Relaxed crystal structures

Li3SiB3O8 (P2), relaxed in r2SCAN:
{"group": "P2", "cell": {"a": 4.309, "b": 6.691, "c": 4.26, "beta": 90.58}, "sites": [["Si", "1a", 0, 0, 0], ["B", "1c", 0.5, 0.2664, 0], ["B", "1d", 0.5, 0.4925, 0.5], ["B", "1b", 0, 0.7263, 0.5], ["Li", "1d", 0.5, 0.0189, 0.5], ["Li", "1a", 0, 0.4595, 0], ["Li", "1c", 0.5, 0.6926, 0], ["O", "2e", 0.2688, 0.1346, 0.158], ["O", "2e", 0.6489, 0.3835, 0.2445], ["O", "2e", 0.2441, 0.6156, 0.3434], ["O", "2e", 0.8347, 0.8594, 0.2637]]}

Li2SiB2O6 (Fdd2), relaxed in r2SCAN:
{"group": "Fdd2", "cell": {"a": 6.095, "b": 6.113, "c": 20.257}, "sites": [["Si", "8a", 0, 0, 0], ["B", "8a", 0, 0, 0.3376], ["B", "8a", 0, 0, 0.6609], ["Li", "8a", 0, 0, 0.5086], ["Li", "8a", 0, 0, 0.1494], ["O", "16b", 0.2112, 0.944, 0.045], ["O", "16b", 0.4504, 0.7989, 0.1249], ["O", "16b", 0.3015, 0.0361, 0.2047]]}

Li5Si3B5O16 (P-4), relaxed in r2SCAN:
{"group": "P-4", "cell": {"a": 4.34, "c": 13.528}, "sites": [["Si", "1a", 0, 0, 0], ["Si", "2g", 0, 0.5, 0.6266], ["B", "2g", 0, 0.5, 0.1301], ["B", "2f", 0.5, 0.5, 0.2396], ["B", "1b", 0, 0, 0.5], ["Li", "1c", 0.5, 0.5, 0], ["Li", "2e", 0, 0, 0.2158], ["Li", "2g", 0, 0.5, 0.3677], ["O", "4h", 0.1531, 0.2663, 0.068], ["O", "4h", 0.2476, 0.6492, 0.1878], ["O", "4h", 0.3401, 0.2646, 0.3058], ["O", "4h", 0.2268, 0.8393, 0.4379]]}

Li2AlO2F (P-3m1), relaxed in r2SCAN:
{"group": "P-3m1", "cell": {"a": 2.8, "c": 7.03}, "sites": [["Al", "1a", 0, 0, 0], ["O", "2d", "1/3", "2/3", 0.1445], ["Li", "2d", "1/3", "2/3", 0.6635], ["F", "1b", 0, 0, 0.5]]}

Li2AlO2F (P63/mmc), relaxed in r2SCAN:
{"group": "P6_3/mmc", "cell": {"a": 2.793, "c": 14.23}, "sites": [["Al", "2a", 0, 0, 0], ["O", "4f", "1/3", "2/3", 0.0715], ["Li", "4f", "1/3", "2/3", 0.6661], ["F", "2b", 0, 0, 0.25]]}
